Relaxed surfaces of Hf7Rh3 (P63mc)

Miller indices refer to the conventional cell with roughly a = 9.1 Å, c = 5.7 Å. A slab's termination, or an adsorbate's site, needn't be the most stable one. Unless it was free, the lattice is the bulk crystal's, which may come from another functional.

A (10-10) slab (56 Hf and 24 Rh atoms), relaxed in r2SCAN with the first 40 atoms held:
80
Lattice="5.7343 9.0245 0 -5.7343 9.0245 0 0 0 29.4749" pbc="T T F"
Hf 2.674 4.512 6.588
Hf 2.674 13.537 6.588
Hf 0.941 1.858 6.891
Hf 0.941 7.167 6.891
Hf 0.941 10.882 6.891
Hf 0.941 16.191 6.891
Rh -1.596 6.531 7.061
Rh 4.138 6.531 7.061
Rh -1.596 11.518 7.061
Rh 4.138 11.518 7.061
Hf -1.885 9.024 7.847
Hf 3.85 9.024 7.847
Hf -0.025 4.512 8.273
Hf -0.025 13.537 8.273
Rh -4.48 9.024 8.56
Rh 1.254 9.024 8.56
Hf -3.086 6.238 9.235
Hf 2.648 6.238 9.235
Hf -3.086 11.811 9.235
Hf 2.648 11.811 9.235
Hf -0.225 1.756 9.896
Hf -0.225 7.269 9.896
Hf -0.225 10.78 9.896
Hf -0.225 16.293 9.896
Rh -1.575 4.512 10.519
Rh -1.575 13.537 10.519
Hf -2.901 9.024 10.855
Hf 2.833 9.024 10.855
Hf 0.932 4.512 11.428
Hf 0.932 13.537 11.428
Rh -4.447 7.108 11.994
Rh 1.287 7.108 11.994
Rh -4.447 10.941 11.994
Rh 1.287 10.941 11.994
Hf -1.941 6.298 12.452
Hf 3.793 6.298 12.452
Hf -1.941 11.751 12.452
Hf 3.793 11.751 12.452
Hf -0.236 9.024 12.932
Hf 5.498 9.024 12.932
Hf -3.103 9.029 14.057
Hf 2.631 9.02 14.057
Hf 0.917 2.708 14.511
Hf 0.917 6.317 14.511
Hf 0.911 11.707 14.517
Hf 0.911 15.366 14.518
Rh -1.611 7.097 14.998
Rh 4.142 7.109 14.997
Rh -1.592 10.94 14.997
Rh 4.123 10.952 14.998
Hf -1.999 4.512 15.533
Hf -1.931 13.537 15.472
Hf -0.056 9.002 16.145
Hf 5.679 9.047 16.145
Rh 1.266 4.512 16.408
Rh 1.266 13.536 16.431
Hf -3.114 7.282 17.126
Hf 2.594 7.313 17.095
Hf -3.141 10.735 17.095
Hf 2.62 10.767 17.125
Hf -0.262 2.798 17.678
Hf -0.261 6.226 17.678
Hf -0.237 15.283 17.75
Hf -0.238 11.791 17.751
Rh -1.635 9.031 18.467
Rh 4.1 9.018 18.466
Hf -2.808 13.537 18.497
Hf 2.56 13.536 18.661
Hf 0.946 8.945 19.201
Hf -4.788 9.102 19.201
Rh 1.149 2.774 19.843
Rh 1.149 6.249 19.844
Rh 1.233 11.505 19.901
Rh 1.233 15.567 19.9
Hf -1.941 7.113 20.047
Hf 3.791 10.935 20.047
Hf 3.673 7.072 20.107
Hf -2.061 10.977 20.108
Hf -0.397 13.536 20.542
Hf 2.379 4.51 21.35

A (10-10) slab with S added as an adsorbate (56 Hf, 24 Rh and 1 S atoms), relaxed in r2SCAN with the first 40 atoms held:
81
Lattice="5.7343 9.0245 0 -5.7343 9.0245 0 0 0 29.4749" pbc="T T F"
Hf 2.674 4.512 6.588
Hf 2.674 13.537 6.588
Hf 0.941 1.858 6.891
Hf 0.941 7.167 6.891
Hf 0.941 10.882 6.891
Hf 0.941 16.191 6.891
Rh -1.596 6.531 7.061
Rh 4.138 6.531 7.061
Rh -1.596 11.518 7.061
Rh 4.138 11.518 7.061
Hf -1.885 9.024 7.847
Hf 3.85 9.024 7.847
Hf -0.025 4.512 8.273
Hf -0.025 13.537 8.273
Rh -4.48 9.024 8.56
Rh 1.254 9.024 8.56
Hf -3.086 6.238 9.235
Hf 2.648 6.238 9.235
Hf -3.086 11.811 9.235
Hf 2.648 11.811 9.235
Hf -0.225 1.756 9.896
Hf -0.225 7.269 9.896
Hf -0.225 10.78 9.896
Hf -0.225 16.293 9.896
Rh -1.575 4.512 10.519
Rh -1.575 13.537 10.519
Hf -2.901 9.024 10.855
Hf 2.833 9.024 10.855
Hf 0.932 4.512 11.428
Hf 0.932 13.537 11.428
Rh -4.447 7.108 11.994
Rh 1.287 7.108 11.994
Rh -4.447 10.941 11.994
Rh 1.287 10.941 11.994
Hf -1.941 6.298 12.452
Hf 3.793 6.298 12.452
Hf -1.941 11.751 12.452
Hf 3.793 11.751 12.452
Hf -0.236 9.024 12.932
Hf 5.498 9.024 12.932
Hf -3.106 9.021 14.047
Hf 2.628 9.028 14.047
Hf 0.92 2.705 14.521
Hf 0.92 6.319 14.521
Hf 0.928 11.75 14.533
Hf 0.928 15.323 14.533
Rh -1.596 7.111 14.982
Rh 4.144 7.108 14.976
Rh -1.59 10.941 14.976
Rh 4.139 10.938 14.982
Hf -1.942 4.512 15.555
Hf -1.936 13.537 15.553
Hf -0.063 9.033 16.125
Hf 5.671 9.016 16.125
Rh 1.26 4.512 16.409
Rh 1.284 13.537 16.465
Hf -3.084 7.265 17.108
Hf 2.638 7.273 17.101
Hf -3.096 10.775 17.101
Hf 2.65 10.784 17.108
Hf -0.226 2.793 17.712
Hf -0.226 6.231 17.712
Hf -0.241 11.82 17.75
Hf -0.241 15.254 17.75
Rh 4.106 8.983 18.448
Rh -1.629 9.066 18.448
Hf -2.864 13.537 18.587
Hf -2.835 4.512 18.689
Hf -4.779 9.008 19.143
Hf 0.955 9.041 19.143
Rh 1.207 2.437 19.906
Rh 1.207 6.587 19.906
Rh 1.344 11.497 19.886
Rh 1.344 15.577 19.886
Hf 3.764 7.063 20.143
Hf -1.888 7.191 20.106
Hf 3.846 10.858 20.106
Hf -1.97 10.986 20.143
Hf -0.138 4.512 20.371
Hf -0.075 13.537 20.391
S -2.395 13.537 21.251

A (10-10) slab with S added as an adsorbate (56 Hf, 24 Rh and 1 S atoms), relaxed in r2SCAN with the first 40 atoms held:
81
Lattice="5.7343 9.0245 0 -5.7343 9.0245 0 0 0 29.4749" pbc="T T F"
Hf 2.674 4.512 6.588
Hf 2.674 13.537 6.588
Hf 0.941 1.858 6.891
Hf 0.941 7.167 6.891
Hf 0.941 10.882 6.891
Hf 0.941 16.191 6.891
Rh -1.596 6.531 7.061
Rh 4.138 6.531 7.061
Rh -1.596 11.518 7.061
Rh 4.138 11.518 7.061
Hf -1.885 9.024 7.847
Hf 3.85 9.024 7.847
Hf -0.025 4.512 8.273
Hf -0.025 13.537 8.273
Rh -4.48 9.024 8.56
Rh 1.254 9.024 8.56
Hf -3.086 6.238 9.235
Hf 2.648 6.238 9.235
Hf -3.086 11.811 9.235
Hf 2.648 11.811 9.235
Hf -0.225 1.756 9.896
Hf -0.225 7.269 9.896
Hf -0.225 10.78 9.896
Hf -0.225 16.293 9.896
Rh -1.575 4.512 10.519
Rh -1.575 13.537 10.519
Hf -2.901 9.024 10.855
Hf 2.833 9.024 10.855
Hf 0.932 4.512 11.428
Hf 0.932 13.537 11.428
Rh -4.447 7.108 11.994
Rh 1.287 7.108 11.994
Rh -4.447 10.941 11.994
Rh 1.287 10.941 11.994
Hf -1.941 6.298 12.452
Hf 3.793 6.298 12.452
Hf -1.941 11.751 12.452
Hf 3.793 11.751 12.452
Hf -0.236 9.024 12.932
Hf 5.498 9.024 12.932
Hf -3.1 9.03 14.044
Hf 2.629 9.021 14.041
Hf 0.917 2.732 14.518
Hf 0.922 6.3 14.527
Hf 0.926 11.748 14.519
Hf 0.924 15.329 14.527
Rh -1.595 7.101 14.982
Rh 4.15 7.108 14.985
Rh -1.58 10.95 14.978
Rh 4.152 10.937 14.977
Hf -1.953 4.511 15.547
Hf -1.932 13.55 15.569
Hf -0.034 9.021 16.105
Hf 5.697 9.018 16.127
Rh 1.285 4.505 16.456
Rh 1.263 13.536 16.46
Hf -3.104 7.265 17.093
Hf 2.639 7.267 17.088
Hf -3.1 10.788 17.068
Hf 2.644 10.773 17.074
Hf -0.233 2.79 17.734
Hf -0.23 6.23 17.72
Hf -0.22 11.807 17.742
Hf -0.216 15.249 17.771
Rh -1.595 9.034 18.379
Rh 4.125 8.998 18.415
Hf 2.803 4.506 18.713
Hf 2.811 13.542 18.709
Hf -4.749 9.032 19.097
Hf 0.976 9.028 19.118
Rh 1.239 2.497 19.915
Rh 1.214 6.528 19.92
Rh 1.276 11.503 19.911
Rh 1.329 15.635 19.992
Hf -1.906 7.185 20.056
Hf -1.969 10.871 20.064
Hf 3.804 10.871 20.068
Hf 3.725 7.177 20.187
Hf -0.222 4.507 20.405
Hf -0.224 13.502 20.452
S -0.269 15.517 21.88

A (10-10) slab with CH3 added as an adsorbate (1 C, 3 H, 56 Hf and 24 Rh atoms), relaxed in r2SCAN with the first 40 atoms held:
84
Lattice="5.7343 9.0245 0 -5.7343 9.0245 0 0 0 29.4749" pbc="T T F"
Hf 2.674 4.512 6.588
Hf 2.674 13.537 6.588
Hf 0.941 1.858 6.891
Hf 0.941 7.167 6.891
Hf 0.941 10.882 6.891
Hf 0.941 16.191 6.891
Rh -1.596 6.531 7.061
Rh 4.138 6.531 7.061
Rh -1.596 11.518 7.061
Rh 4.138 11.518 7.061
Hf -1.885 9.024 7.847
Hf 3.85 9.024 7.847
Hf -0.025 4.512 8.273
Hf -0.025 13.537 8.273
Rh -4.48 9.024 8.56
Rh 1.254 9.024 8.56
Hf -3.086 6.238 9.235
Hf 2.648 6.238 9.235
Hf -3.086 11.811 9.235
Hf 2.648 11.811 9.235
Hf -0.225 1.756 9.896
Hf -0.225 7.269 9.896
Hf -0.225 10.78 9.896
Hf -0.225 16.293 9.896
Rh -1.575 4.512 10.519
Rh -1.575 13.537 10.519
Hf -2.901 9.024 10.855
Hf 2.833 9.024 10.855
Hf 0.932 4.512 11.428
Hf 0.932 13.537 11.428
Rh -4.447 7.108 11.994
Rh 1.287 7.108 11.994
Rh -4.447 10.941 11.994
Rh 1.287 10.941 11.994
Hf -1.941 6.298 12.452
Hf 3.793 6.298 12.452
Hf -1.941 11.751 12.452
Hf 3.793 11.751 12.452
Hf -0.236 9.024 12.932
Hf 5.498 9.024 12.932
Hf -3.103 9.026 14.049
Hf 2.63 9.029 14.042
Hf 0.927 2.716 14.518
Hf 0.933 6.303 14.528
Hf 0.923 11.756 14.525
Hf 0.924 15.334 14.522
Rh -1.581 7.108 14.977
Rh 4.14 7.106 14.981
Rh -1.578 10.944 14.985
Rh 4.157 10.934 14.981
Hf -1.93 4.507 15.539
Hf -1.93 13.544 15.571
Hf -0.034 9.032 16.124
Hf 5.697 9.011 16.121
Rh 1.284 4.488 16.445
Rh 1.268 13.546 16.449
Hf -3.089 7.252 17.081
Hf 2.633 7.292 17.093
Hf -3.087 10.77 17.092
Hf 2.646 10.775 17.077
Hf -0.219 2.765 17.738
Hf -0.208 6.221 17.706
Hf -0.204 11.836 17.761
Hf -0.246 15.262 17.76
Rh -1.593 9.015 18.407
Rh 4.127 8.994 18.421
Hf 2.788 4.51 18.686
Hf 2.867 13.507 18.676
Hf -4.761 8.983 19.14
Hf 0.989 9.089 19.154
Rh 1.354 15.437 19.799
Rh 1.272 2.48 19.911
Rh 1.217 6.561 19.897
Rh 1.257 11.613 19.922
Hf -1.878 7.145 20.063
Hf -1.926 10.906 20.053
Hf 3.791 10.858 20.066
Hf 3.741 7.125 20.182
Hf -0.2 4.499 20.402
Hf -0.37 13.641 20.587
C -1.369 14.856 22.23
H -1.851 13.898 22.524
H 3.738 6.587 22.72
H -0.389 14.918 22.741
